Relaxed crystal structures

Ga2TiO4Se (I4/mmm), relaxed in r2SCAN+U+rVV10:
{"group": "I4/mmm", "cell": {"a": 6.51, "c": 5.286}, "sites": [["Ga", "4d", 0, 0.5, 0.25], ["Ti", "2a", 0, 0, 0], ["O", "8i", 0.301, 0, 0], ["Se", "2b", 0, 0, 0.5]]}

Ga2TiO4Se (Pbcm), relaxed in r2SCAN+U+rVV10:
{"group": "Pbcm", "cell": {"a": 5.645, "b": 5.056, "c": 15.9}, "sites": [["Ti", "4c", 0.1456, 0.25, 0], ["O", "8e", 0.372, 0.3955, 0.0837], ["O", "8e", 0.1189, 0.921, 0.0607], ["Ga", "8e", 0.3454, 0.7375, 0.126], ["Se", "4d", 0.225, 0.9373, 0.25]]}

Ga2TiO4Se (C2/m), relaxed in r2SCAN+U+rVV10:
{"group": "C2/m", "cell": {"a": 10.041, "b": 3.657, "c": 13.601, "beta": 93.04}, "sites": [["Ga", "4i", 0.7041, 0, 0.1745], ["Ti", "4i", 0.4235, 0, 0.0913], ["O", "4i", 0.8707, 0, 0.0999], ["O", "4i", 0.5305, 0, 0.2194], ["O", "4i", 0.2662, 0, 0.1947], ["O", "4i", 0.6025, 0, 0.051], ["Ga", "4i", 0.4027, 0, 0.3114], ["Se", "4i", 0.8383, 0, 0.4011]]}

Ga2TiO4Se (Pnma), relaxed in r2SCAN+U+rVV10:
{"group": "Pbnm", "cell": {"a": 8.533, "b": 8.406, "c": 5.935}, "sites": [["Ti", "4a", 0, 0, 0], ["Ga", "4c", 0.2961, 0.1875, 0.25], ["Ga", "4c", 0.1931, 0.2999, 0.75], ["O", "4c", 0.3884, 0.389, 0.75], ["O", "4c", 0.3897, 0.3863, 0.25], ["O", "8d", 0.1689, 0.1684, -0.0007], ["Se", "4c", -0.0003, 0.4946, 0.25]]}

Ga2TiO4Se (P21/c), relaxed in r2SCAN+U+rVV10:
{"group": "P2_1/c", "cell": {"a": 10.4, "b": 8.375, "c": 10.419, "beta": 109.71}, "sites": [["Ga", "4e", 0.0197, 0.1888, 0.725], ["Ga", "4e", 0.2242, 0.2042, 0.5263], ["Ga", "4e", 0.2791, 0.697, 0.4691], ["Ga", "4e", 0.4764, 0.688, 0.272], ["Ti", "2a", 0, 0, 0], ["Ti", "2d", 0.5, 0, 0.5], ["Ti", "4e", 0.2507, 0.5005, 0.7493], ["O", "4e", 0.065, 0.1137, 0.1737], ["O", "4e", 0.0852, 0.1686, 0.9127], ["O", "4e", 0.1669, 0.6671, 0.8361], ["O", "4e", 0.1744, 0.6108, 0.5629], ["O", "4e", 0.3252, 0.1099, 0.435], ["O", "4e", 0.3345, 0.1688, 0.164], ["O", "4e", 0.4156, 0.6727, 0.0828], ["O", "4e", 0.437, 0.6111, 0.8251], ["Se", "4e", 0.1128, 0.5057, 0.1105], ["Se", "4e", 0.3623, 0.005, 0.8598]]}

Ga2TiO4Se (P1), relaxed in r2SCAN+U+rVV10:
{"group": "P1", "cell": {"a": 5.662, "b": 5.133, "c": 30.102, "alpha": 91.39, "beta": 87.5, "gamma": 90.22}, "sites": [["Ga", "1a", 0.495, 0.667, 0.0204], ["Ga", "1a", -0.0199, 0.3223, 0.9767], ["O", "1a", 0.9869, 0.347, 0.0403], ["O", "1a", 0.4968, 0.3288, 0.0378], ["O", "1a", 0.2202, 0.8289, 0.0376], ["O", "1a", 0.7336, 0.8504, 0.0444], ["O", "1a", 0.4882, 0.6423, 0.9568], ["O", "1a", -0.0217, 0.6605, 0.9593], ["O", "1a", 0.2549, 0.1605, 0.9595], ["O", "1a", 0.7415, 0.1388, 0.9527], ["Ga", "1a", 0.2385, 0.1557, 0.064], ["Ga", "1a", 0.7193, 0.1757, 0.0764], ["Ga", "1a", 0.9731, 0.6796, 0.0761], ["Ga", "1a", 0.2366, 0.8336, 0.9331], ["Ga", "1a", 0.7559, 0.8136, 0.9207], ["Ga", "1a", 0.502, 0.3097, 0.921], ["O", "1a", 0.9809, 0.027, 0.1081], ["O", "1a", 0.431, 0.1203, 0.1154], ["O", "1a", 0.2278, 0.6109, 0.1196], ["O", "1a", 0.7333, 0.5015, 0.1128], ["O", "1a", 0.4943, -0.0375, 0.889], ["O", "1a", 0.0442, -0.131, 0.8817], ["O", "1a", 0.2475, 0.3786, 0.8775], ["O", "1a", 0.742, 0.4875, 0.8843], ["Ti", "1a", 0.4798, 0.4502, 0.1517], ["Ti", "1a", 0.1767, 0.9266, 0.157], ["Ti", "1a", -0.0041, 0.5389, 0.8455], ["Ti", "1a", 0.2988, 0.0623, 0.84], ["O", "1a", 0.1893, 0.2685, 0.1868], ["O", "1a", 0.6818, 0.2683, 0.1944], ["O", "1a", 0.9413, 0.7702, 0.1933], ["O", "1a", 0.4472, 0.7781, 0.1856], ["O", "1a", 0.2858, 0.7208, 0.8102], ["O", "1a", 0.7913, 0.7217, 0.803], ["O", "1a", 0.5323, 0.2189, 0.8035], ["O", "1a", 0.0278, 0.2112, 0.8116], ["Ti", "1a", 0.9556, 0.4355, 0.225], ["Ti", "1a", 0.6567, 0.947, 0.2279], ["Ti", "1a", 0.5223, 0.5544, 0.7724], ["Ti", "1a", 0.8213, 0.0426, 0.7688], ["O", "1a", 0.9087, 0.1222, 0.2593], ["O", "1a", 0.6875, 0.6254, 0.2592], ["O", "1a", 0.4153, 1.0902, 0.2695], ["O", "1a", 0.172, 0.5922, 0.2678], ["O", "1a", 0.5691, -0.1341, 0.7373], ["O", "1a", 0.7899, 0.3652, 0.7384], ["O", "1a", 0.0609, -0.1017, 0.728], ["O", "1a", 0.3039, 0.3981, 0.7288], ["Ga", "1a", 0.4483, 0.4399, 0.2897], ["Ga", "1a", 0.1297, 0.9349, 0.2911], ["Ga", "1a", 0.0296, 0.5475, 0.7069], ["Ga", "1a", 0.3485, 0.0563, 0.7064], ["Se", "1a", 0.5338, 0.5065, 0.3633], ["Se", "1a", -0.0111, 0.9613, 0.3642], ["Se", "1a", 0.9284, 0.5301, 0.6333], ["Se", "1a", 0.4716, -0.0122, 0.6332], ["Ga", "1a", 0.2575, 0.2354, 0.3991], ["Se", "1a", 0.5065, 0.973, 0.4491], ["Se", "1a", -0.0176, 0.5076, 0.449], ["Ga", "1a", 0.7347, 0.2461, 0.4986], ["Ga", "1a", 0.2332, 0.7465, 0.4985], ["Se", "1a", 0.4841, 0.5207, 0.5478], ["Se", "1a", 0.9596, -0.0154, 0.548], ["Ga", "1a", 0.2114, 0.2586, 0.5979]]}

Ga2TiO4Se (Pbcm), relaxed in r2SCAN+U+rVV10:
{"group": "Pbcm", "cell": {"a": 12.061, "b": 5.917, "c": 6.002}, "sites": [["Ti", "4c", 0.1646, 0.25, 0], ["O", "4c", 0.3308, 0.25, 0], ["O", "4c", -0.0016, 0.25, 0], ["O", "4d", 0.166, 0.4785, 0.25], ["O", "4d", 0.1595, 0.0248, 0.25], ["Ga", "4d", 0.0896, 0.749, 0.25], ["Ga", "4d", 0.4062, 0.3534, 0.25], ["Se", "4d", 0.4012, 0.7565, 0.25]]}

Ga2TiO4Se (Pba2), relaxed in r2SCAN+U+rVV10:
{"group": "Pba2", "cell": {"a": 8.405, "b": 8.407, "c": 5.992}, "sites": [["Ga", "4c", 0.1923, 0.2964, 0], ["Ga", "4c", 0.2043, 0.6931, 0.4978], ["Ti", "2a", 0, 0, 0.249], ["Ti", "2a", 0, 0, 0.7495], ["O", "4c", 0.1091, 0.8862, 0.0104], ["O", "4c", 0.1132, 0.8911, 0.4889], ["O", "4c", 0.1692, 0.1669, 0.2458], ["O", "4c", 0.1686, 0.1715, 0.7459], ["Se", "2b", 0, 0.5, 0.416], ["Se", "2b", 0, 0.5, 0.9136]]}

Ga2TiO4Se (I222), relaxed in r2SCAN+U+rVV10:
{"group": "I222", "cell": {"a": 11.935, "b": 11.922, "c": 5.987}, "sites": [["Ti", "2a", 0, 0, 0], ["Ti", "2b", 0.5, 0, 0], ["Ti", "2c", 0, 0, 0.5], ["Ti", "2d", 0, 0.5, 0], ["O", "4e", 0.1693, 0, 0], ["O", "4f", 0.171, 0, 0.5], ["O", "4g", 0, 0.3297, 0], ["O", "4h", 0.5, 0.1681, 0], ["O", "8k", 0.01, 0.1106, 0.2621], ["O", "8k", 0.3886, -0.0071, 0.239], ["Ga", "8k", 0.2455, 0.0516, 0.2485], ["Ga", "8k", 0.0564, 0.258, 0.2512], ["Se", "8k", 0.2557, 0.2515, 0.2493]]}

Ga2TiO4Se (C2), relaxed in r2SCAN+U+rVV10:
{"group": "C2", "cell": {"a": 13.344, "b": 11.908, "c": 11.997, "beta": 116.69}, "sites": [["Ti", "2a", 0, -0.0015, 0], ["Ti", "2b", 0, 0, 0.5], ["Ti", "4c", -0.002, -0.0005, 0.2501], ["Ti", "2a", 0, 0.5009, 0], ["Ti", "2b", 0, 0.4981, 0.5], ["Ti", "4c", -0.0001, 0.4994, 0.2496], ["O", "4c", 0.17, -0.0011, 0.0839], ["O", "4c", 0.1689, -0.0008, 0.5856], ["O", "4c", 0.1713, -0.0029, 0.3368], ["O", "4c", 0.1711, 0.0025, 0.8345], ["O", "2a", 0, 0.3288, 0], ["O", "2a", 0, 0.6706, 0], ["O", "2b", 0, 0.3295, 0.5], ["O", "2b", 0, 0.6692, 0.5], ["O", "4c", 0.002, 0.6675, 0.2509], ["O", "4c", -0.0018, 0.3312, 0.2504], ["O", "4c", 0.0118, 0.109, 0.137], ["O", "4c", 0.0088, 0.1109, 0.6354], ["O", "4c", 0.9891, 0.8892, 0.1261], ["O", "4c", 0.9902, 0.8884, 0.626], ["O", "4c", 0.3888, 0.9934, 0.3139], ["O", "4c", 0.3886, 0.9913, 0.8137], ["O", "4c", 0.6112, 0.0068, 0.9249], ["O", "4c", 0.6114, 0.0063, 0.4251], ["Ga", "4c", 0.2443, 0.047, 0.2467], ["Ga", "4c", 0.2466, 0.0549, 0.7468], ["Ga", "4c", 0.7544, 0.9471, 0.0035], ["Ga", "4c", 0.7546, 0.9486, 0.4998], ["Ga", "4c", 0.0524, 0.2576, 0.153], ["Ga", "4c", 0.0604, 0.2574, 0.6543], ["Ga", "4c", 0.9424, 0.7415, 0.0973], ["Ga", "4c", 0.9442, 0.7409, 0.5975], ["Se", "4c", 0.2443, 0.2486, 0.0144], ["Se", "4c", 0.2548, 0.2509, 0.2623], ["Se", "4c", 0.2438, 0.2469, 0.4792], ["Se", "4c", 0.2574, 0.252, 0.7428]]}

Ga2TiO4Se (Ibam), relaxed in r2SCAN+U+rVV10:
{"group": "Ibam", "cell": {"a": 11.95, "b": 11.957, "c": 5.938}, "sites": [["Ga", "8j", 0.0523, 0.2453, 0], ["Ga", "8j", 0.2419, 0.557, 0], ["Ti", "4a", 0, 0, 0.25], ["Ti", "4b", 0.5, 0, 0.25], ["O", "8f", 0.3317, 0, 0.25], ["O", "8g", 0, 0.1693, 0.25], ["O", "8j", 0.0069, 0.6121, 0], ["O", "8j", 0.1114, 0.0097, 0], ["Se", "8j", 0.2483, 0.7558, 0]]}
